Relaxed structures from a DFT study of C on N's site in GaAl7N8 (Cm)

They can include metastable forms and reference structures, such as a clean host or a free molecule. Learned potentials proposed many of the starting structures, and made any amorphous part.

A periodic cell (Al56CGa8N63, charge +1, atomic moments summing to 1.3 μB), relaxed in r2SCAN:
128
Lattice="-10.0192 -6.2314 0.0014 10.0192 -6.2314 -0.0014 -0.0004 -6.2314 10.7936" pbc="T T T"
N -1.905 -9.347 0
Al -0.001 -9.344 0.001
N 3.055 -9.345 -0.001
Ga -0.004 -6.231 0.007
N 3.107 -6.232 0.018
Al 5.013 -6.231 0.011
Ga -5.011 -3.115 0
N -1.905 -3.116 0
Al -0.002 -3.118 0.001
N 3.055 -3.119 -0.001
Ga 5.008 -3.115 -0.001
Al -2.505 -10.902 0.904
N 0.612 -10.872 0.914
Al 2.502 -10.902 0.879
Al -7.517 -7.793 0.88
N -4.391 -7.755 0.918
Al -2.499 -7.793 0.902
N 0.616 -7.823 0.922
Al 2.51 -7.788 0.914
N 5.622 -7.759 0.925
Al 7.514 -7.793 0.902
N -4.392 -4.707 0.918
Al -2.5 -4.671 0.902
Al 2.51 -4.675 0.914
N 5.622 -4.703 0.924
N 0.616 -4.639 0.923
N 0.611 -1.59 0.914
N -1.903 -10.899 2.698
Al -0.009 -10.895 2.687
N 3.116 -10.894 2.663
N -6.902 -7.805 2.661
Al -5.005 -7.799 2.685
N -1.897 -7.795 2.699
Al 0.005 -7.792 2.698
N 3.109 -7.789 2.71
Al 5.01 -7.785 2.702
N 8.116 -7.796 2.697
Al -5.005 -4.665 2.686
N -1.897 -4.669 2.699
Al 0.005 -4.671 2.697
N 3.11 -4.677 2.71
Al 5.01 -4.678 2.701
Al -0.01 -1.569 2.686
Al 2.479 -12.468 3.454
N -4.381 -6.232 3.545
Al -2.487 -12.463 3.592
N 0.583 -12.463 3.574
N 0.627 -9.352 3.558
Al 2.52 -9.354 3.592
Al -7.499 -9.343 3.591
N -4.419 -9.345 3.598
Al -2.513 -9.348 3.59
N 5.6 -9.35 3.597
Al 7.506 -9.347 3.589
Al -2.465 -6.232 3.585
N 0.588 -6.232 3.596
Al 2.495 -6.232 3.596
N 5.637 -6.232 3.561
N 0.627 -3.112 3.558
C 3.045 -12.459 5.33
N -1.894 -12.463 5.396
Al 0.009 -12.462 5.38
Al -4.998 -9.356 5.393
N 3.111 -9.358 5.406
N -6.908 -9.337 5.406
N -1.954 -9.35 5.395
Ga -0.002 -9.342 5.383
Al 5.021 -9.338 5.392
N 8.065 -9.344 5.394
Ga -4.881 -6.229 5.391
N -1.909 -6.231 5.398
Al 0.007 -6.231 5.394
N 3.052 -6.232 5.398
Ga 5.007 -6.231 5.391
Ga -0.002 -3.12 5.383
Al -2.5 -14.013 6.303
N 0.62 -13.982 6.321
Al -7.513 -10.912 6.308
N -4.394 -10.872 6.319
Al -2.5 -10.912 6.303
N 0.62 -10.942 6.322
N 5.625 -10.865 6.328
Al 7.542 -10.902 6.309
N -4.395 -7.827 6.328
Al -2.478 -7.792 6.309
N 0.612 -7.76 6.318
Al 2.506 -7.782 6.307
N 5.625 -7.821 6.317
N 0.612 -4.701 6.317
Al 2.489 -14.104 6.401
Al 2.491 -10.823 6.405
Al -5.005 -14.021 8.098
N -1.896 -14.015 8.095
Al -0.005 -14.012 8.114
N 3.121 -14.033 8.14
Al 5.019 -14.023 8.12
Al -10.016 -10.905 8.101
N -6.908 -10.9 8.097
Al -5.006 -10.904 8.098
N -1.896 -10.911 8.095
Al -0.005 -10.912 8.114
N 3.121 -10.891 8.144
Al 5.019 -10.901 8.121
N 8.122 -10.909 8.098
N -1.899 -7.786 8.099
Al 0.003 -7.789 8.1
N 3.111 -7.794 8.097
Al -2.486 -15.577 8.995
N 0.591 -15.575 8.992
Al 2.493 -15.593 9.009
Al -7.5 -12.463 8.99
N -4.418 -12.463 8.991
Al -2.516 -12.463 8.991
N 0.631 -12.463 8.962
Al 2.522 -12.462 9.023
N 5.601 -12.463 9
Al 7.507 -12.463 8.992
N -4.381 -9.35 8.957
Al -2.487 -9.35 8.994
N 0.591 -9.349 8.993
Al 2.493 -9.332 9.011
N 5.639 -9.343 8.956
N 0.623 -6.231 8.951
N -6.913 -12.463 10.788
Al -5.004 -12.463 10.79
N -1.956 -12.463 10.789
N 8.059 -12.463 10.789
Ga 10.01 -12.462 10.785

A periodic cell (Al56CGa8N63, charge +3), relaxed in r2SCAN:
128
Lattice="-10.0192 -6.2314 0.0014 10.0192 -6.2314 -0.0014 -0.0004 -6.2314 10.7936" pbc="T T T"
Al 0.003 -9.351 0.025
N 3.069 -9.347 0.018
N -6.912 -6.231 0.006
Al -5.007 -6.238 0.009
Ga 0.004 -6.198 0.026
Al 5.019 -6.229 0.011
N 8.072 -6.229 0
Ga -4.998 -3.134 0.031
N -1.89 -3.118 0.016
Ga 5.01 -3.115 -0.001
Al -2.512 -10.901 0.894
N 0.625 -10.863 0.893
Al 2.514 -10.896 0.883
Al -7.51 -7.79 0.89
N -4.398 -7.758 0.929
Al -2.507 -7.787 0.901
N 0.619 -7.805 0.904
Al 2.522 -7.774 0.9
N 5.626 -7.759 0.924
Al 7.516 -7.791 0.898
N -4.387 -4.726 0.946
Al -2.499 -4.67 0.909
Al 2.528 -4.672 0.902
N 5.623 -4.704 0.915
N 0.632 -4.623 0.917
N 0.623 -1.585 0.916
Al -0.037 -10.839 2.635
N -1.913 -10.886 2.687
N 3.111 -10.867 2.681
Al 5.005 -10.901 2.707
N -6.92 -7.762 2.723
Al -5.012 -7.791 2.699
N -1.905 -7.773 2.694
Al -0.006 -7.76 2.684
N 3.112 -7.766 2.691
Al 5.012 -7.779 2.698
N 8.117 -7.797 2.697
Al 9.996 -7.769 2.664
N -1.896 -4.666 2.714
Al 0.003 -4.677 2.668
N 3.118 -4.672 2.693
Al 5.022 -4.686 2.688
Al 2.4 -12.396 3.401
N 0.543 -12.399 3.483
N 0.606 -9.317 3.542
Al -2.474 -12.46 3.581
Al -7.457 -9.354 3.601
N -4.41 -9.35 3.571
Al -2.518 -9.335 3.564
Al 2.504 -9.31 3.574
N 5.594 -9.347 3.601
Al 7.477 -9.337 3.562
N -4.431 -6.238 3.598
Al -2.505 -6.229 3.599
N 0.588 -6.206 3.601
Al 2.504 -6.222 3.586
N 5.653 -6.232 3.566
N 0.65 -3.081 3.557
Ga -0.098 -3.381 5.231
Al 0.049 -12.256 5.264
N -1.811 -12.49 5.399
N -6.804 -9.49 5.373
Al -4.895 -9.465 5.362
N 8.067 -9.357 5.397
N -2.004 -9.344 5.383
Ga -0.06 -9.256 5.361
N 3.101 -9.31 5.375
Al 5.002 -9.347 5.387
Ga -4.987 -6.291 5.426
Al -0.015 -6.253 5.391
N 3.065 -6.256 5.384
Ga 5.017 -6.266 5.391
N -1.932 -6.24 5.41
C 2.706 -12.604 5.463
N 1.608 -13.29 5.864
Al -2.487 -14.013 6.297
Al -7.473 -10.964 6.311
N -4.341 -10.942 6.336
Al -2.46 -10.929 6.315
N 5.571 -10.906 6.306
Al 7.478 -10.934 6.319
N 0.553 -10.813 6.311
Al 2.405 -10.71 6.335
Al -2.525 -7.804 6.322
Al 2.499 -7.77 6.303
N 5.652 -7.849 6.32
N 0.606 -7.729 6.326
N 0.636 -4.696 6.325
Al -6.956 -8.05 6.442
N -4.467 -7.894 6.363
N -1.88 -14.022 8.09
N -6.89 -10.914 8.1
Al -4.98 -10.93 8.108
N -1.887 -10.92 8.107
Al -0.013 -10.875 8.099
N 3.094 -10.91 8.063
Al 4.999 -10.912 8.103
N 8.119 -10.906 8.088
Al 10.012 -10.912 8.102
N -1.916 -7.792 8.103
Al -0.008 -7.781 8.103
N 3.108 -7.8 8.087
Al 5.007 -7.801 8.093
N 3.21 -14.072 8.221
Al -4.91 -7.821 8.215
Al -0.09 -14.014 8.431
N 0.656 -12.446 8.925
N 5.625 -9.356 8.947
N 0.626 -6.224 8.948
Al -2.517 -15.603 8.998
N 0.622 -15.585 8.988
Al 2.537 -15.619 9.035
Al -7.494 -12.475 8.999
N -4.415 -12.489 9.003
Al 2.555 -12.472 8.993
Al 7.52 -12.46 9.003
Al -2.533 -12.445 9.001
N 5.62 -12.449 9.006
N -4.347 -9.398 8.997
Al -2.465 -9.365 9.016
N 0.592 -9.338 8.994
Al 2.492 -9.336 9
N -1.898 -15.571 10.782
N -1.942 -12.461 10.784
N 3.112 -12.452 10.786
Al 0.007 -9.333 10.792
N 3.06 -9.346 10.787
Ga -0.001 -6.23 10.785

A periodic cell (Al56CGa8N63, atomic moments summing to 0.6 μB), relaxed in r2SCAN:
128
Lattice="-10.0192 -6.2314 0.0014 10.0192 -6.2314 -0.0014 -0.0004 -6.2314 10.7936" pbc="T T T"
Ga -5.013 -9.341 0.005
N -1.904 -9.347 0.008
Al 0 -9.348 0.007
N 3.053 -9.349 0
Al -5.005 -6.228 0.001
Ga 0 -6.233 0.001
N 3.106 -6.235 0.007
Al 5.011 -6.229 0.003
N 3.053 -3.12 -0.001
Al -2.504 -10.901 0.909
N 0.611 -10.875 0.921
Al 2.504 -10.907 0.895
Al -7.514 -7.796 0.892
N -4.389 -7.751 0.923
Al -2.498 -7.79 0.908
N 0.615 -7.824 0.926
Al 2.51 -7.79 0.91
N 5.622 -7.755 0.923
Al 7.514 -7.792 0.904
N -4.392 -4.7 0.916
Al -2.501 -4.668 0.903
Al 2.51 -4.679 0.908
N 5.622 -4.703 0.924
N 0.615 -4.641 0.922
N 0.611 -1.594 0.917
Al -5.01 -10.905 2.704
N -1.899 -10.898 2.702
Al 0.001 -10.904 2.699
N 3.112 -10.905 2.673
Al 5.008 -10.898 2.689
N -6.902 -7.814 2.663
Al -5.007 -7.787 2.698
N -1.894 -7.793 2.704
Al 0.007 -7.795 2.703
N 3.112 -7.79 2.705
Al 5.012 -7.784 2.702
N 8.118 -7.794 2.697
N -1.895 -4.666 2.697
Al 0.005 -4.673 2.7
N 3.11 -4.683 2.703
Al -0.003 -1.567 2.695
Al 2.503 -12.489 3.524
N -4.374 -6.221 3.546
Al -2.482 -12.462 3.6
N 0.587 -12.469 3.58
N 0.631 -9.352 3.562
Al 2.531 -9.359 3.602
Al -7.498 -9.349 3.6
N -4.42 -9.343 3.601
Al -2.515 -9.346 3.595
N 5.601 -9.345 3.595
Al 7.504 -9.346 3.59
Al -2.478 -6.227 3.591
N 0.591 -6.233 3.598
Al 2.497 -6.236 3.595
N 5.639 -6.228 3.562
N 0.624 -3.117 3.559
Ga -5.011 -12.452 5.398
N -1.885 -12.455 5.399
Al 0.033 -12.475 5.395
C 3.027 -12.501 5.388
Ga 5.036 -12.396 5.382
N -6.924 -9.377 5.406
Ga 0.005 -9.351 5.394
Al -5.023 -9.34 5.397
N -1.955 -9.342 5.398
N 3.121 -9.326 5.407
Al 5.026 -9.325 5.4
N 8.059 -9.344 5.389
N -1.907 -6.225 5.398
Al 0.001 -6.234 5.397
N 3.053 -6.234 5.396
Ga -0.012 -3.128 5.391
Al 2.46 -14.077 6.34
Al -2.489 -14.009 6.305
N 0.574 -14.015 6.337
Al -7.518 -10.917 6.308
N -4.393 -10.86 6.321
Al -2.499 -10.906 6.302
N 0.643 -10.941 6.319
Al 7.531 -10.896 6.308
N 5.645 -10.838 6.337
N -4.418 -7.798 6.309
Al -2.507 -7.777 6.299
N 0.613 -7.759 6.32
Al 2.509 -7.784 6.307
N 5.635 -7.804 6.322
N 0.607 -4.714 6.324
Al 2.554 -10.862 6.357
Al -5.001 -14.016 8.101
N -1.904 -14.015 8.106
Al -0.01 -14.025 8.113
N 3.101 -14.048 8.125
Al 4.995 -14.016 8.097
N -6.912 -10.907 8.102
Al -5.01 -10.899 8.097
N -1.89 -10.908 8.095
Al 0.011 -10.913 8.1
N 3.125 -10.886 8.14
Al 5.021 -10.893 8.113
N 8.123 -10.907 8.103
N -1.904 -7.782 8.092
Al -0.002 -7.79 8.096
N 3.115 -7.792 8.1
Al 0.001 -4.679 8.104
N -4.384 -9.342 8.95
Al -2.488 -15.575 9.001
N 0.586 -15.585 9.002
Al 2.49 -15.59 9.003
Al -7.499 -12.466 8.996
N -4.416 -12.455 8.996
Al -2.513 -12.459 8.992
N 0.627 -12.467 8.959
Al 2.525 -12.469 8.997
N 5.598 -12.461 8.994
Al 7.502 -12.462 8.99
Al -2.489 -9.346 8.988
N 0.592 -9.348 8.992
Al 2.498 -9.338 9.003
N 5.64 -9.337 8.965
N 0.623 -6.237 8.957
Ga 5.005 -15.574 10.786
N -6.914 -12.466 10.793
N -1.954 -12.461 10.793
N 8.058 -12.462 10.79
Ga 10.012 -12.465 10.791
N -1.906 -9.345 10.79
Al 0 -9.35 10.792

A periodic cell (Al56CGa8N63, charge +2, atomic moments summing to 1.9 μB), relaxed in r2SCAN:
128
Lattice="-10.0192 -6.2314 0.0014 10.0192 -6.2314 -0.0014 -0.0004 -6.2314 10.7936" pbc="T T T"
Ga -5.005 -9.348 0.002
N -1.901 -9.348 0.004
Al 0.001 -9.344 0.003
N 3.06 -9.338 0.005
N -6.914 -6.232 0.006
Al -5.003 -6.231 0.002
N -1.957 -6.231 -0.001
Ga -0.006 -6.231 0.006
N 3.11 -6.231 0.002
Al 5.017 -6.231 0.005
N 8.063 -6.232 0.002
Ga 10.012 -6.231 -0.002
Ga -5.004 -3.114 0.002
N -1.9 -3.115 0.004
Al 0.002 -3.119 0.003
N 3.059 -3.124 0.005
Al -2.505 -10.902 0.905
N 0.617 -10.872 0.924
Al 2.503 -10.901 0.878
Al -7.515 -7.794 0.881
N -4.393 -7.756 0.923
Al -2.499 -7.793 0.903
N 0.613 -7.822 0.924
Al 2.504 -7.778 0.91
N 5.622 -7.757 0.924
Al 7.514 -7.793 0.904
N -4.393 -4.706 0.923
Al -2.499 -4.669 0.903
Al 2.504 -4.684 0.91
N 5.622 -4.705 0.924
N 0.613 -4.64 0.924
N 0.617 -1.59 0.924
N -1.899 -10.904 2.702
Al -0.012 -10.887 2.692
N 3.12 -10.896 2.691
N -6.9 -7.798 2.693
Al -4.995 -7.8 2.692
N -1.898 -7.797 2.701
Al 0.004 -7.787 2.697
N 3.111 -7.786 2.702
Al 5.012 -7.784 2.699
N 8.12 -7.791 2.701
Al -4.994 -4.662 2.692
N -1.898 -4.666 2.701
Al 0.004 -4.676 2.697
N 3.111 -4.677 2.702
Al 5.012 -4.678 2.699
Al -0.012 -1.576 2.692
Al 2.446 -12.462 3.418
N -4.376 -6.231 3.548
Al -2.494 -12.463 3.599
N 0.589 -12.463 3.595
Al -7.504 -9.359 3.592
Al -2.514 -9.35 3.59
N -4.418 -9.346 3.599
N 0.625 -9.346 3.56
Al 2.515 -9.334 3.591
N 5.601 -9.348 3.598
Al 7.505 -9.343 3.588
Al -2.452 -6.231 3.587
N 0.586 -6.231 3.6
Al 2.492 -6.231 3.587
N 5.632 -6.231 3.561
N 0.624 -3.116 3.56
N -1.894 -12.463 5.399
Al -0.002 -12.463 5.398
C 3.104 -12.465 5.389
N -6.906 -9.364 5.397
Al -4.994 -9.363 5.393
N -1.957 -9.353 5.395
Ga -0.01 -9.333 5.382
N 3.113 -9.331 5.396
Al 5.025 -9.331 5.392
N 8.062 -9.342 5.394
Ga -4.831 -6.231 5.397
N -1.909 -6.232 5.401
Al 0.007 -6.231 5.397
N 3.053 -6.232 5.387
Ga 5.01 -6.231 5.394
Ga -0.01 -3.129 5.383
Al -2.504 -14.012 6.307
N 0.614 -13.989 6.321
Al -7.513 -10.929 6.311
N -4.395 -10.874 6.324
Al -2.503 -10.914 6.307
N 0.614 -10.936 6.321
N 5.631 -10.859 6.327
Al 7.552 -10.9 6.311
N -4.388 -7.835 6.328
Al -2.467 -7.794 6.312
N 0.613 -7.759 6.321
Al 2.506 -7.766 6.31
N 5.624 -7.819 6.323
N 0.613 -4.704 6.321
Al 2.462 -14.176 6.394
Al 2.462 -10.75 6.394
Al -5.007 -14.02 8.103
N -1.898 -14.016 8.098
Al -0.01 -14.016 8.121
N 3.121 -14.029 8.118
Al -10.017 -10.908 8.104
N -6.912 -10.901 8.1
Al -5.007 -10.906 8.103
N -1.898 -10.91 8.098
Al -0.009 -10.91 8.121
N 3.12 -10.897 8.117
Al 5.025 -10.902 8.118
N 8.12 -10.909 8.101
Al -4.993 -7.793 8.12
N -1.899 -7.786 8.102
Al 0.002 -7.787 8.103
N 3.108 -7.794 8.099
Al -2.485 -15.577 9
N 0.595 -15.579 8.993
Al 2.492 -15.599 9.012
Al -7.498 -12.463 8.998
N -4.419 -12.463 8.997
Al -2.516 -12.463 8.995
N 0.627 -12.463 8.959
Al 2.514 -12.463 9.01
N 5.604 -12.463 8.994
Al 7.511 -12.463 8.998
N -4.381 -9.35 8.959
Al -2.485 -9.349 9
N 0.595 -9.348 8.994
Al 2.493 -9.328 9.013
N 5.638 -9.344 8.957
N 0.626 -6.232 8.958

A periodic cell (Al56CGa8N63, charge +5), relaxed in r2SCAN:
128
Lattice="-10.0192 -6.2314 0.0014 10.0192 -6.2314 -0.0014 -0.0004 -6.2314 10.7936" pbc="T T T"
Ga -4.98 -9.365 0.005
N -1.906 -9.354 0.006
Al -0.002 -9.344 0.005
N 3.067 -9.345 0.001
N -6.9 -6.215 0.005
Al -4.979 -6.226 0.009
N -1.97 -6.236 0.002
Ga -0.018 -6.245 0.003
Al 5.026 -6.244 0.001
N 8.068 -6.24 0.001
Ga -4.998 -3.112 0.005
N -1.899 -3.118 0.009
Al -0.019 -3.146 0
N 3.073 -3.142 0.002
Al -7.619 -7.79 0.548
Al -2.502 -10.912 0.898
N 0.626 -10.876 0.931
Al 2.505 -10.877 0.88
N -4.426 -7.764 0.948
Al -2.491 -7.8 0.894
N 0.615 -7.825 0.922
Al 2.507 -7.791 0.902
N 5.624 -7.762 0.925
Al 7.507 -7.797 0.902
N -4.401 -4.708 0.929
Al -2.509 -4.67 0.898
N 0.62 -4.65 0.919
Al 2.5 -4.726 0.868
N 5.629 -4.715 0.916
N 0.631 -1.59 0.94
N 3.137 -4.754 2.65
N -1.901 -10.926 2.695
Al -0.037 -10.885 2.681
N 3.134 -10.91 2.711
Al -4.793 -7.813 2.74
N -1.909 -7.805 2.7
Al 0 -7.799 2.686
N 3.108 -7.809 2.696
Al 5.011 -7.797 2.693
N 8.114 -7.8 2.699
Al -4.97 -4.66 2.698
N -1.907 -4.662 2.693
Al -0.035 -4.703 2.671
Al 5.047 -4.715 2.682
Al -0.046 -1.582 2.692
N -6.805 -7.816 3.316
Al 2.353 -12.374 3.377
Al -7.616 -9.581 3.473
N 0.6 -3.136 3.546
Al -2.501 -12.478 3.595
N 0.573 -12.471 3.603
N -4.372 -9.388 3.597
Al -2.458 -9.38 3.58
N 0.614 -9.36 3.561
N 5.595 -9.352 3.603
Al 2.502 -9.33 3.588
Al 7.493 -9.346 3.586
Al 2.482 -6.282 3.57
N -4.348 -6.221 3.563
Al -2.415 -6.221 3.572
N 0.577 -6.236 3.595
N 5.632 -6.25 3.562
C -6.841 -7.888 4.68
N -6.877 -9.163 5.253
N -1.91 -12.468 5.399
Al -0.038 -12.461 5.405
Al -4.754 -9.374 5.399
N -1.972 -9.367 5.404
Ga -0.023 -9.331 5.378
N 3.108 -9.322 5.389
Al 5.027 -9.329 5.388
N 8.051 -9.336 5.392
Ga 9.97 -9.346 5.385
Ga -4.578 -6.231 5.417
N -1.933 -6.221 5.411
Al -0.003 -6.228 5.391
N 3.055 -6.197 5.37
Ga 5.02 -6.247 5.382
Al -2.521 -14.013 6.314
N 0.581 -13.978 6.331
N 0.628 -10.952 6.314
N -4.402 -10.896 6.333
Al -2.49 -10.937 6.325
N 5.616 -10.855 6.332
Al 7.556 -10.87 6.334
N -4.351 -7.838 6.345
Al -2.414 -7.805 6.347
N 0.61 -7.753 6.319
N 5.609 -7.821 6.323
Al 2.505 -7.738 6.3
N 0.623 -4.678 6.309
Al -7.547 -10.998 6.363
Al 2.371 -14.088 6.514
Al 2.395 -10.571 6.488
Al 0 -17.127 8.118
Al -4.999 -14.02 8.105
N -1.923 -14.018 8.102
Al -0.052 -14.017 8.141
N 3.143 -14.011 8.124
N -6.895 -10.864 8.08
Al -4.985 -10.9 8.119
N -1.9 -10.914 8.105
Al -0.021 -10.919 8.134
N 3.128 -10.914 8.106
Al 5.039 -10.909 8.125
N 8.129 -10.905 8.107
Al -4.968 -7.791 8.134
N -1.871 -7.789 8.123
Al 0.02 -7.785 8.116
N 3.105 -7.788 8.096
Al -2.495 -15.578 9.005
N 0.6 -15.569 8.994
Al 2.492 -15.578 9.028
N -4.432 -12.464 9.004
Al -2.526 -12.466 8.999
N 0.625 -12.469 8.957
Al 2.506 -12.462 9.024
N 5.615 -12.463 8.993
Al 7.519 -12.465 8.999
Al -7.486 -12.432 8.965
N 0.616 -9.354 8.998
N -4.375 -9.349 8.963
Al -2.48 -9.349 9.007
Al 2.509 -9.347 8.997
N 5.626 -9.346 8.963
N 0.648 -6.223 8.963
Ga -0.028 -18.665 10.785
N 3.117 -12.481 10.784

A periodic cell (Al56CGa8N63, charge +4, atomic moments summing to 0.6 μB), relaxed in r2SCAN:
128
Lattice="-10.0192 -6.2314 0.0014 10.0192 -6.2314 -0.0014 -0.0004 -6.2314 10.7936" pbc="T T T"
Al 0 -9.343 0.001
N -6.899 -6.218 0.018
Al -4.977 -6.226 0.005
Ga -0.015 -6.238 0.003
Al 5.023 -6.24 -0.001
N 8.069 -6.237 -0.002
Ga -4.998 -3.111 0.002
N -1.897 -3.114 0.006
Al -0.011 -3.132 0.003
N 3.074 -3.122 0.024
Al -7.578 -7.781 0.687
Al -2.502 -10.908 0.898
N 0.627 -10.872 0.929
Al 2.508 -10.879 0.892
N -4.408 -7.763 0.928
Al -2.488 -7.798 0.894
N 0.618 -7.822 0.918
Al 2.507 -7.785 0.901
N 5.623 -7.758 0.922
Al 7.509 -7.794 0.901
N -4.399 -4.704 0.925
Al -2.504 -4.669 0.899
Al 2.505 -4.711 0.885
N 5.627 -4.713 0.915
N 0.622 -4.644 0.919
N 0.63 -1.585 0.942
N -1.899 -10.919 2.693
Al -0.031 -10.882 2.682
N 3.127 -10.915 2.727
Al -4.845 -7.808 2.718
N -1.893 -7.802 2.694
Al 0.007 -7.793 2.686
N 3.111 -7.798 2.696
Al 5.013 -7.792 2.692
N 8.111 -7.798 2.699
Al 9.976 -7.808 2.694
Al -4.973 -4.668 2.697
N -1.898 -4.662 2.692
Al -0.022 -4.692 2.677
N 3.131 -4.718 2.673
Al 5.044 -4.695 2.688
N -6.789 -7.801 3.121
Al 2.36 -12.399 3.421
Al -7.593 -9.508 3.51
N -4.328 -6.223 3.539
Al -2.5 -12.471 3.592
N 0.562 -12.464 3.603
N -4.363 -9.375 3.591
Al -2.465 -9.367 3.582
N 0.623 -9.354 3.558
N 5.592 -9.351 3.596
Al 2.508 -9.328 3.588
Al 7.491 -9.349 3.583
Al 2.489 -6.261 3.571
Al -2.421 -6.226 3.577
N 0.588 -6.231 3.593
N 5.631 -6.243 3.558
N 0.602 -3.126 3.554
C -6.7 -7.723 4.601
N -6.816 -9.098 5.242
N -1.915 -12.467 5.399
Al -0.039 -12.459 5.402
Al -4.838 -9.355 5.387
N -1.951 -9.363 5.399
N 8.035 -9.35 5.393
Ga 9.961 -9.353 5.384
Ga -0.016 -9.327 5.375
N 3.108 -9.315 5.392
Al 5.024 -9.346 5.383
Ga -4.747 -6.308 5.369
N -1.904 -6.23 5.403
Al 0.004 -6.228 5.388
N 3.06 -6.188 5.373
Ga 5.026 -6.24 5.382
Al -2.523 -14.018 6.309
N 0.574 -13.981 6.323
N 0.632 -10.951 6.314
N -4.404 -10.883 6.321
Al -2.5 -10.922 6.314
N 5.573 -10.91 6.298
Al 7.518 -10.908 6.309
Al -2.422 -7.8 6.334
N 0.623 -7.752 6.32
N 5.606 -7.83 6.317
Al 2.513 -7.731 6.304
N 0.625 -4.678 6.31
Al 2.373 -14.113 6.447
Al -7.547 -10.988 6.364
N -4.326 -7.851 6.355
Al 2.397 -10.564 6.495
Al -0.011 -17.127 8.109
Al -5 -14.02 8.101
N -1.922 -14.018 8.098
Al -0.046 -14.015 8.132
N 3.13 -14.002 8.087
N -6.896 -10.865 8.084
Al -4.985 -10.897 8.107
N -1.901 -10.91 8.098
Al -0.021 -10.914 8.131
N 3.121 -10.897 8.12
Al 5.031 -10.917 8.109
N 8.114 -10.909 8.09
Al -4.971 -7.793 8.119
N -1.868 -7.787 8.117
Al 0.02 -7.781 8.113
N 3.107 -7.782 8.1
N 5.625 -9.352 8.948
Al -2.496 -15.581 8.995
N 0.595 -15.569 8.989
Al 2.49 -15.57 9.016
N -4.429 -12.461 8.996
Al -2.524 -12.463 8.994
N 0.622 -12.466 8.956
Al 2.504 -12.459 9.014
N 5.609 -12.466 8.992
Al 7.515 -12.467 8.994
Al -7.488 -12.437 8.986
N 0.613 -9.35 8.999
N -4.377 -9.348 8.962
Al -2.48 -9.345 9.003
Al 2.506 -9.325 9.022
N 0.644 -6.217 8.96
Ga -0.02 -18.671 10.787
Ga -4.979 -15.593 10.792
N -1.904 -15.585 10.791
N 3.064 -15.573 10.791
N -1.965 -12.464 10.79
N 3.113 -12.472 10.784

A periodic cell (Al56CGa8N63, charge +5), relaxed in r2SCAN:
128
Lattice="-10.0192 -6.2314 0.0014 10.0192 -6.2314 -0.0014 -0.0004 -6.2314 10.7936" pbc="T T T"
Al 0.006 -9.344 0.012
N -6.911 -6.232 0.007
Ga -0.003 -6.216 0.021
N 3.12 -6.228 0.003
Al 5.022 -6.22 0.031
N 8.083 -6.231 0.01
Ga -4.999 -3.126 0.029
N -1.886 -3.111 0.013
Al 0.008 -3.11 0.007
N 3.07 -3.13 0
Ga 0.004 -0.001 0
Al -2.501 -10.901 0.894
N 0.637 -10.869 0.907
Al 2.52 -10.882 0.851
Al -7.501 -7.811 0.857
N -4.389 -7.755 0.91
Al -2.497 -7.792 0.885
N 0.624 -7.815 0.909
Al 2.515 -7.777 0.903
N 5.624 -7.758 0.925
Al 7.514 -7.79 0.899
N -4.389 -4.715 0.929
Al -2.497 -4.664 0.896
Al 2.516 -4.685 0.901
N 5.635 -4.699 0.916
N 0.628 -4.633 0.912
N 0.634 -1.584 0.931
Al -0.026 -10.851 2.639
N -1.894 -10.912 2.695
N 3.116 -10.892 2.696
N -6.89 -7.8 2.703
Al -4.983 -7.806 2.667
N -1.885 -7.798 2.681
Al 0.008 -7.779 2.675
N 3.094 -7.786 2.701
Al 4.993 -7.787 2.693
N 8.109 -7.791 2.703
Al -4.999 -4.659 2.685
Al 0.009 -4.673 2.665
N 3.107 -4.685 2.691
Al 5.004 -4.697 2.664
N -1.886 -4.647 2.697
Al -0.041 -1.581 2.67
Al 2.376 -12.462 3.192
N -4.387 -9.361 3.535
Al -2.498 -9.351 3.544
N -4.372 -6.238 3.517
Al -2.436 -6.229 3.514
Al -2.533 -12.465 3.56
N 0.588 -12.444 3.565
Al -7.48 -9.373 3.575
N 5.582 -9.351 3.603
N 0.604 -9.342 3.559
Al 2.496 -9.328 3.581
Al 7.473 -9.336 3.566
N 0.559 -6.22 3.605
Al 2.483 -6.231 3.582
N 5.613 -6.234 3.558
N 0.645 -3.099 3.555
Al -0.124 -12.214 5.241
Al -4.887 -9.519 5.279
Ga -0.097 -3.311 5.258
N -1.921 -12.457 5.383
N -6.815 -9.448 5.351
N -2.019 -9.355 5.391
Ga -0.058 -9.274 5.359
N 3.088 -9.327 5.389
Al 5 -9.325 5.386
N 8.054 -9.326 5.39
Ga 4.988 -6.262 5.383
Ga -4.47 -6.176 5.358
N -2.034 -6.232 5.408
Al -0.032 -6.242 5.389
N 3.038 -6.233 5.382
C 1.661 -13.529 6.051
Al -2.531 -14.002 6.309
N 0.556 -13.919 6.317
Al -7.513 -10.938 6.307
N -4.384 -10.922 6.335
Al -2.521 -10.923 6.333
N 0.591 -10.901 6.308
N 5.615 -10.84 6.34
N -4.629 -7.843 6.324
Al -2.47 -7.828 6.341
N 5.613 -7.828 6.317
N 0.574 -7.743 6.323
Al 2.484 -7.735 6.308
N 0.596 -4.698 6.316
Al 7.537 -10.848 6.359
Al -6.55 -8.045 6.441
Al 2.374 -10.56 6.495
Al 0.003 -17.132 8.117
N -1.917 -14.01 8.093
N -6.916 -10.893 8.089
Al -5.012 -10.919 8.112
N -1.898 -10.918 8.098
Al -0.029 -10.906 8.138
N 3.113 -10.911 8.106
Al 5.018 -10.892 8.13
N 8.133 -10.889 8.111
N -1.937 -7.787 8.108
Al -0.011 -7.781 8.117
N 3.092 -7.798 8.088
Al 4.998 -7.787 8.098
N 3.216 -14.031 8.2
Al -0.092 -14.011 8.305
Al 5.138 -14.011 8.3
N 0.641 -12.461 8.946
Al -2.513 -15.576 9.011
N 0.61 -15.565 8.982
Al 2.507 -15.598 9.018
Al -7.502 -12.462 8.998
N -4.432 -12.469 8.993
Al -2.544 -12.453 9.005
Al 2.529 -12.464 9.027
N 5.643 -12.417 9.026
Al 7.541 -12.436 9.021
N -4.35 -9.387 8.984
Al -2.467 -9.371 9.026
N 0.591 -9.347 8.986
Al 2.492 -9.317 9.034
N 5.624 -9.338 8.951
N 0.62 -6.226 8.953
Ga -4.997 -15.579 10.793
N -1.892 -15.577 10.788
N 3.071 -15.566 10.792
Al -5 -12.465 10.793
N -1.949 -12.458 10.785
